Relaxed structures: Fm-3m NaCl(110) on P3121 BeF2(01-11)

4 cells of NaCl(110) on 3 of BeF2(01-11), with [1-12] along [1-213]; the film is strained by +1.8% and +1.0% in the plane and −0.9% along its normal. The learned potential PET-MAD placed the film on the substrate, for up to three pairs of terminations. DFT then relaxed up to 6 Å on each side of the interface, with the rest of the substrate held and the rest of the film rigid, and the same atoms of each slab alone.

The interface (54 Be, 40 Cl, 108 F and 40 Na atoms), relaxed in r2SCAN+rVV10:
242
Lattice="-2.3064 6.473 0 -11.532 -6.473 0 0 0 50.4" pbc="T T F"
F -10.148 -0.146 6.654
F -5.535 -0.146 6.654
F -0.922 -0.146 6.654
F -10.59 -4.772 6.959
F -8.284 1.701 6.959
F -3.671 1.701 6.959
F -11.914 -2.615 7.242
F -7.302 -2.615 7.242
F -4.995 3.858 7.242
Be -10.654 -3.379 7.415
Be -6.042 -3.379 7.415
Be -3.735 3.094 7.415
Be -11.548 -5.959 7.551
Be -9.241 0.514 7.551
Be -4.628 0.514 7.551
F -9.579 -2.726 8.2
F -4.966 -2.726 8.2
F -2.66 3.747 8.2
F -12.866 -0.485 8.266
F -8.253 -0.485 8.266
F -3.64 -0.485 8.266
Be -12.818 -1.988 8.361
Be -8.205 -1.988 8.361
Be -3.592 -1.988 8.361
F -9.916 1.336 8.763
F -5.303 1.336 8.763
F -0.69 1.336 8.763
F -12.237 -2.391 9.734
F -7.625 -2.391 9.734
F -5.318 4.082 9.734
Be -10.452 0.919 10.141
Be -5.839 0.919 10.141
Be -1.226 0.919 10.141
F -10.467 -0.634 10.231
F -5.854 -0.634 10.231
F -1.242 -0.634 10.231
F -9.57 -4.99 10.348
F -7.264 1.483 10.348
F -2.651 1.483 10.348
Be -11.345 -1.747 10.836
Be -6.732 -1.747 10.836
Be -4.426 4.726 10.836
F -11.876 -4.991 11.289
F -9.569 1.482 11.289
F -4.957 1.482 11.289
F -10.452 -2.874 11.397
F -5.84 -2.874 11.397
F -3.533 3.599 11.397
Be -10.457 -4.427 11.485
Be -8.15 2.046 11.485
Be -3.537 2.046 11.485
F -12.234 -1.132 11.94
F -7.621 -1.132 11.94
F -3.008 -1.132 11.94
F -9.928 -4.831 12.877
F -7.621 1.642 12.877
F -3.008 1.642 12.877
Be -12.784 -1.54 13.322
Be -8.171 -1.54 13.322
Be -3.558 -1.54 13.322
F -8.143 -3.089 13.406
F -5.837 3.384 13.406
F -1.224 3.384 13.406
F -9.606 -1.002 13.498
F -4.993 -1.002 13.498
F -2.687 5.471 13.498
Be -9.029 -4.214 13.98
Be -6.723 2.259 13.98
Be -2.11 2.259 13.98
F -11.912 -0.953 14.463
F -7.3 -0.953 14.463
F -2.687 -0.953 14.463
Be -10.477 -0.415 14.638
Be -5.864 -0.415 14.638
Be -1.252 -0.415 14.638
F -10.45 1.134 14.554
F -5.837 1.134 14.554
F -1.224 1.134 14.554
F -9.928 -3.597 15.083
F -7.621 2.876 15.083
F -3.008 2.876 15.083
F -9.928 -0.823 16.02
F -5.315 -0.823 16.02
F -3.008 5.65 16.02
F -10.45 -5.554 16.55
Be -10.477 -4.006 16.466
F -8.143 0.919 16.55
F -3.531 0.919 16.55
Be -8.171 2.467 16.466
Be -3.558 2.467 16.466
F -11.912 -3.468 16.641
F -7.3 -3.468 16.641
F -4.993 3.005 16.641
Be -13.642 -0.206 17.123
Be -9.029 -0.206 17.123
Be -4.416 -0.206 17.123
F -9.606 -3.418 17.606
F -7.3 3.055 17.606
F -2.687 3.055 17.606
F -12.756 -1.332 17.697
F -8.143 -1.332 17.697
F -3.531 -1.332 17.697
Be -12.784 -2.88 17.781
Be -8.171 -2.88 17.781
Be -5.864 3.593 17.781
F -9.928 0.411 18.227
F -5.315 0.411 18.227
F -0.702 0.411 18.227
F -12.234 -3.289 19.164
F -7.621 -3.289 19.164
F -5.315 3.184 19.164
Be -10.482 0.124 19.645
Be -5.862 0.088 19.644
Be -1.225 0.055 19.613
F -2.633 0.669 19.688
F -10.65 -1.408 19.8
F -6.038 -1.444 19.789
F -11.85 0.819 19.821
F -3.554 4.973 19.765
F -7.212 0.79 19.902
Be -11.491 -2.588 20.319
Be -4.431 3.799 20.267
Be -6.899 -2.588 20.358
F -4.867 0.55 20.733
F -0.335 0.701 20.711
F -9.544 0.62 20.774
Be -3.453 1.115 20.917
F -3.539 2.688 20.916
Be -10.467 -5.156 20.96
F -10.534 -3.61 20.956
Be -8.164 1.269 21.039
F -8.285 2.81 20.955
F -5.472 4.445 21.247
F -12.543 -2.116 21.349
F -7.854 -1.992 21.481
F -2.721 0.433 22.134
F -9.951 -5.54 22.352
F -7.642 0.914 22.445
F -5.633 2.424 22.565
Be -5.924 3.915 22.614
F -2.942 5.255 22.659
Be -1.646 4.378 22.751
Be -8.254 -2.331 22.953
F -8.173 -3.851 23.062
F -5.073 -2.397 23.085
Be -1.919 -0.471 23.126
F -5.522 -0.016 23.322
Be -6.377 1.282 23.316
F -1.841 2.954 23.342
F -9.697 -1.978 23.486
Be -9.086 -5.006 23.554
F -12.196 -1.387 23.714
F -5.093 4.782 23.657
F -10.382 0.334 23.873
F -7.283 -1.668 24.011
Be -5.748 -1.361 23.991
Be -10.764 -1.091 24.184
F -1.567 0.535 24.253
F -3.831 1.866 24.423
Be -2.37 1.935 24.412
F -9.942 -4.651 24.745
F -6.635 1.74 24.713
Na -5.129 3.195 25.612
Cl -4.949 -1.27 25.903
Na -11.279 -5.879 26.068
Na -9.064 -3.124 26.223
Cl -10.98 -1.26 26.239
Na -7.096 0.48 26.399
Cl -9.178 2.057 26.447
Cl -1.862 2.378 26.359
Na -3.265 0.554 28.029
Cl -3.309 5.407 27.986
Cl -5.609 2.09 28.096
Na -5.693 -2.798 28.178
Cl -10.248 -4.441 28.262
Na -12.47 -2.634 28.282
Cl -7.961 -1.208 28.261
Na -10.201 0.489 28.284
Cl -4.434 -1.114 30.025
Na -4.454 3.753 30.02
Na -11.451 -6.005 30.109
Na -6.754 0.477 30.128
Cl -2.182 2.129 30.113
Na -9.069 -2.795 30.163
Cl -11.387 -1.116 30.175
Cl -9.045 2.093 30.209
Cl -10.231 -4.369 32.084
Na -12.538 -2.751 32.084
Na -5.618 -2.751 32.084
Cl -7.925 -1.132 32.084
Na -10.231 0.486 32.084
Na -3.312 0.486 32.084
Cl -5.618 2.104 32.084
Cl -3.312 5.34 32.084
Na -11.384 -5.987 34.031
Na -9.078 -2.751 34.031
Cl -11.384 -1.133 34.031
Cl -4.465 -1.133 34.031
Na -6.772 0.486 34.031
Cl -9.078 2.104 34.031
Cl -2.159 2.104 34.031
Na -4.465 3.722 34.031
Cl -10.231 -4.369 35.977
Na -12.538 -2.751 35.977
Na -5.618 -2.751 35.977
Cl -7.925 -1.132 35.977
Na -10.231 0.486 35.977
Na -3.312 0.486 35.977
Cl -5.618 2.104 35.977
Cl -3.312 5.34 35.977
Na -11.384 -5.987 37.923
Na -9.078 -2.751 37.923
Cl -11.384 -1.133 37.923
Cl -4.465 -1.133 37.923
Na -6.772 0.486 37.923
Cl -9.078 2.104 37.923
Cl -2.159 2.104 37.923
Na -4.465 3.722 37.923
Na -12.538 -2.751 39.839
Na -5.619 -2.751 39.839
Na -10.232 0.486 39.839
Na -3.313 0.486 39.839
Cl -10.229 -4.369 39.883
Cl -7.923 -1.133 39.883
Cl -5.616 2.104 39.883
Cl -3.31 5.34 39.883
Cl -11.379 -1.133 41.798
Cl -4.46 -1.133 41.798
Cl -9.073 2.103 41.798
Cl -2.153 2.103 41.798
Na -11.375 -5.985 41.89
Na -9.068 -2.749 41.89
Na -6.762 0.488 41.89
Na -4.456 3.724 41.89
Na -12.534 -2.753 43.584
Na -5.614 -2.753 43.584
Na -10.227 0.483 43.584
Na -3.308 0.483 43.584
Cl -10.221 -4.37 43.776
Cl -7.915 -1.133 43.776
Cl -5.608 2.104 43.776
Cl -3.302 5.34 43.776

The strained slab of Fm-3m NaCl(110) alone (40 Cl and 40 Na atoms), relaxed in r2SCAN+rVV10:
80
Lattice="-2.3064 6.473 0 -11.532 -6.473 0 0 0 30.72" pbc="T T F"
Cl -11.391 -1.125 6.586
Cl -4.471 -1.128 6.587
Cl -9.081 2.111 6.585
Cl -2.166 2.111 6.585
Na -11.391 -5.983 6.776
Na -9.092 -2.741 6.776
Na -6.781 0.491 6.777
Na -4.477 3.728 6.777
Na -12.548 -2.744 8.468
Na -5.625 -2.743 8.47
Na -10.237 0.497 8.465
Na -3.32 0.491 8.467
Cl -10.242 -4.36 8.566
Cl -7.935 -1.124 8.567
Cl -5.626 2.11 8.569
Cl -3.321 5.347 8.567
Na -11.393 -5.982 10.528
Na -9.093 -2.741 10.527
Cl -11.396 -1.123 10.486
Cl -4.478 -1.125 10.487
Na -6.784 0.494 10.526
Cl -9.091 2.113 10.483
Cl -2.168 2.11 10.485
Na -4.475 3.728 10.529
Cl -10.245 -4.361 12.443
Na -12.551 -2.743 12.443
Na -5.632 -2.743 12.443
Cl -7.939 -1.125 12.443
Na -10.245 0.493 12.443
Na -3.326 0.493 12.443
Cl -5.632 2.112 12.443
Cl -3.326 5.348 12.443
Na -11.398 -5.98 14.389
Na -9.092 -2.743 14.389
Cl -11.398 -1.125 14.389
Cl -4.479 -1.125 14.389
Na -6.785 0.493 14.389
Cl -9.092 2.112 14.389
Cl -2.173 2.112 14.389
Na -4.479 3.73 14.389
Cl -10.245 -4.361 16.335
Na -12.551 -2.743 16.335
Na -5.632 -2.743 16.335
Cl -7.939 -1.125 16.335
Na -10.245 0.493 16.335
Na -3.326 0.493 16.335
Cl -5.632 2.112 16.335
Cl -3.326 5.348 16.335
Na -11.398 -5.98 18.281
Na -9.092 -2.743 18.281
Cl -11.398 -1.125 18.281
Cl -4.479 -1.125 18.281
Na -6.785 0.493 18.281
Cl -9.092 2.112 18.281
Cl -2.173 2.112 18.281
Na -4.479 3.73 18.281
Cl -10.243 -4.362 20.241
Na -12.552 -2.743 20.197
Na -5.633 -2.743 20.197
Cl -7.936 -1.125 20.241
Na -10.246 0.494 20.197
Na -3.327 0.494 20.197
Cl -5.63 2.111 20.241
Cl -3.324 5.348 20.241
Na -11.389 -5.978 22.248
Na -9.082 -2.741 22.248
Cl -11.393 -1.125 22.156
Cl -4.474 -1.125 22.156
Na -6.776 0.495 22.248
Cl -9.086 2.111 22.156
Cl -2.167 2.111 22.156
Na -4.469 3.732 22.248
Na -12.548 -2.746 23.942
Na -5.628 -2.746 23.942
Na -10.241 0.491 23.942
Na -3.322 0.491 23.942
Cl -10.235 -4.362 24.135
Cl -7.929 -1.125 24.135
Cl -5.622 2.111 24.135
Cl -3.316 5.348 24.135

The interface (54 Be, 40 Cl, 108 F and 40 Na atoms), relaxed in r2SCAN+rVV10:
242
Lattice="-2.3064 6.473 0 -11.532 -6.473 0 0 0 51.84" pbc="T T F"
F -9.959 -2.275 6.701
F -5.346 -2.275 6.701
F -3.039 4.198 6.701
F -10.429 -4.664 7.797
Be -10.528 -3.002 7.789
Be -5.915 -3.002 7.789
F -8.123 1.809 7.797
F -3.51 1.809 7.797
Be -3.609 3.471 7.789
F -12.043 -2.805 8.113
F -7.431 -2.805 8.113
F -5.124 3.668 8.113
Be -11.069 -5.642 8.671
Be -8.762 0.831 8.671
Be -4.15 0.831 8.671
F -12.857 -0.537 8.872
F -8.244 -0.537 8.872
F -3.631 -0.537 8.872
Be -12.932 -2.117 9.127
Be -8.319 -2.117 9.127
Be -6.013 4.356 9.127
F -9.746 -2.646 9.152
F -5.133 -2.646 9.152
F -2.827 3.827 9.152
F -9.911 1.239 9.552
F -5.298 1.239 9.552
F -0.686 1.239 9.552
F -12.339 -2.342 10.557
F -7.727 -2.342 10.557
F -5.42 4.131 10.557
F -10.463 -0.665 11.044
F -5.85 -0.664 11.044
F -1.238 -0.664 11.044
Be -10.472 0.862 10.97
Be -5.859 0.862 10.97
Be -1.246 0.862 10.97
F -9.599 -5.048 11.115
F -7.292 1.425 11.115
F -2.68 1.425 11.115
Be -11.378 -1.779 11.606
Be -6.765 -1.778 11.606
Be -4.459 4.694 11.606
F -11.892 -5.012 12.077
F -9.585 1.461 12.077
F -4.973 1.461 12.077
F -10.481 -2.907 12.166
F -5.869 -2.907 12.166
F -3.562 3.566 12.166
Be -10.468 -4.44 12.274
Be -8.161 2.033 12.274
Be -3.549 2.033 12.274
F -12.234 -1.132 12.73
F -7.621 -1.132 12.73
F -3.008 -1.132 12.73
F -9.928 -4.831 13.667
F -7.621 1.642 13.667
F -3.008 1.642 13.667
Be -12.784 -1.54 14.112
Be -8.171 -1.54 14.112
Be -3.558 -1.54 14.112
F -8.143 -3.089 14.196
F -5.837 3.384 14.196
F -1.224 3.384 14.196
F -9.606 -1.002 14.288
F -4.993 -1.002 14.288
F -2.687 5.471 14.288
Be -9.029 -4.214 14.77
Be -6.723 2.259 14.77
Be -2.11 2.259 14.77
F -11.912 -0.953 15.253
F -7.3 -0.953 15.253
F -2.687 -0.953 15.253
F -10.45 1.134 15.344
F -5.837 1.134 15.344
F -1.224 1.134 15.344
Be -10.477 -0.415 15.428
Be -5.864 -0.415 15.428
Be -1.252 -0.415 15.428
F -9.928 -3.597 15.873
F -7.621 2.876 15.873
F -3.008 2.876 15.873
F -9.928 -0.823 16.81
F -5.315 -0.823 16.81
F -3.008 5.65 16.81
F -10.45 -5.554 17.34
Be -10.477 -4.006 17.256
F -8.143 0.919 17.34
F -3.531 0.919 17.34
Be -8.171 2.467 17.256
Be -3.558 2.467 17.256
F -11.912 -3.468 17.431
F -7.3 -3.468 17.431
F -4.993 3.005 17.431
Be -13.642 -0.206 17.913
Be -9.029 -0.206 17.913
Be -4.416 -0.206 17.913
F -9.606 -3.418 18.396
F -7.3 3.055 18.396
F -2.687 3.055 18.396
F -12.756 -1.332 18.487
F -8.143 -1.332 18.487
F -3.531 -1.332 18.487
Be -12.784 -2.88 18.571
Be -8.171 -2.88 18.571
Be -5.864 3.593 18.571
F -9.928 0.411 19.017
F -5.315 0.411 19.017
F -0.702 0.411 19.017
F -12.234 -3.289 19.954
F -7.621 -3.289 19.954
F -5.315 3.184 19.954
F -10.384 -1.56 20.43
Be -10.439 -0.016 20.421
Be -1.229 0.02 20.414
Be -5.952 0.085 20.374
F -2.703 0.528 20.54
F -7.298 0.797 20.459
F -3.573 4.959 20.525
F -6.055 -1.414 20.64
F -11.877 0.488 20.661
Be -11.277 -2.679 21.01
Be -4.448 3.818 21.088
Be -6.918 -2.619 21.176
F -9.535 0.569 21.543
F -3.494 2.681 21.536
F -10.387 -3.794 21.571
F -0.379 0.639 21.578
F -5.034 0.684 21.611
Be -3.493 1.172 21.677
Be -8.174 1.252 21.678
F -8.248 2.779 21.691
Be -10.408 -5.322 21.793
F -12.214 -2.071 22.037
F -5.417 4.301 22.185
F -7.876 -2.131 22.268
F -7.353 0.818 22.927
F -2.847 0.754 23.029
F -12.23 0.842 23.197
Be -5.905 0.943 23.322
F -2.782 4.475 23.331
Be -12.842 -2.417 23.408
F -5.323 2.286 23.625
F -1.119 2.474 23.637
Be -5.74 3.806 23.659
Be -8.196 -2.518 23.805
Be -1.577 1.076 23.802
F -8.069 -4.056 23.853
F -4.906 -2.605 24.008
F -5.3 -0.189 24.023
F -9.62 -2.147 24.21
F -12.058 -1.639 24.415
Be -11.286 1.277 24.429
F -0.977 0.028 24.622
F -4.925 4.619 24.634
F -7.143 -1.813 24.673
F -10.314 0.125 24.745
Be -3.401 4.863 24.78
Be -5.636 -1.5 24.876
Be -10.673 -1.373 25.102
F -2.67 3.972 25.683
Cl -9.991 -4.738 26.062
F -5.123 -1.276 26.228
F -10.931 -1.565 26.547
Na -13.065 -2.072 27.498
Na -4.064 0.482 27.513
Cl -6.034 2.323 27.48
Cl -1.578 -0.546 27.643
Na -10.376 0.392 27.599
Cl -8.106 -0.967 27.702
Na -5.907 -2.539 27.848
Cl -2.525 2.516 29.41
Na -4.858 4.003 29.375
Na -9.402 -2.387 29.547
Na -7.117 0.763 29.502
Cl -9.545 2.28 29.495
Cl -11.835 -0.79 29.57
Na -0.398 0.763 29.615
Cl -4.846 -0.883 29.685
Cl -10.649 -4.047 31.404
Na -6.03 -2.487 31.537
Cl -8.333 -0.841 31.529
Na -10.643 0.769 31.523
Na -3.706 0.826 31.477
Cl -6.021 2.4 31.471
Na -1.457 4.029 31.483
Cl -3.742 5.636 31.525
Na -11.801 -5.689 33.451
Na -9.495 -2.452 33.451
Cl -11.801 -0.834 33.451
Cl -4.882 -0.834 33.451
Na -7.189 0.785 33.451
Cl -9.495 2.403 33.451
Cl -2.576 2.403 33.451
Na -4.882 4.021 33.451
Cl -10.648 -4.07 35.397
Na -12.954 -2.452 35.397
Na -6.035 -2.452 35.397
Cl -8.342 -0.834 35.397
Na -10.648 0.785 35.397
Na -3.729 0.785 35.397
Cl -6.035 2.403 35.397
Cl -3.729 5.639 35.397
Na -11.801 -5.689 37.344
Na -9.495 -2.452 37.344
Cl -11.801 -0.834 37.344
Cl -4.882 -0.834 37.344
Na -7.189 0.785 37.344
Cl -9.495 2.403 37.344
Cl -2.576 2.403 37.344
Na -4.882 4.021 37.344
Cl -10.648 -4.07 39.29
Na -12.954 -2.452 39.29
Na -6.035 -2.452 39.29
Cl -8.342 -0.834 39.29
Na -10.648 0.785 39.29
Na -3.729 0.785 39.29
Cl -6.035 2.403 39.29
Cl -3.729 5.639 39.29
Na -11.802 -5.688 41.205
Na -9.496 -2.452 41.205
Na -7.189 0.785 41.205
Na -4.883 4.021 41.205
Cl -11.799 -0.834 41.25
Cl -4.88 -0.834 41.25
Cl -9.493 2.402 41.25
Cl -2.573 2.402 41.25
Cl -10.643 -4.071 43.165
Cl -8.336 -0.834 43.165
Cl -6.03 2.402 43.165
Cl -3.724 5.639 43.165
Na -12.945 -2.45 43.257
Na -6.026 -2.45 43.257
Na -10.639 0.786 43.257
Na -3.719 0.786 43.257
Na -11.797 -5.691 44.951
Na -9.491 -2.455 44.951
Na -7.185 0.782 44.951
Na -4.878 4.018 44.951
Cl -11.791 -0.834 45.143
Cl -4.872 -0.834 45.143
Cl -9.485 2.402 45.143
Cl -2.566 2.402 45.143
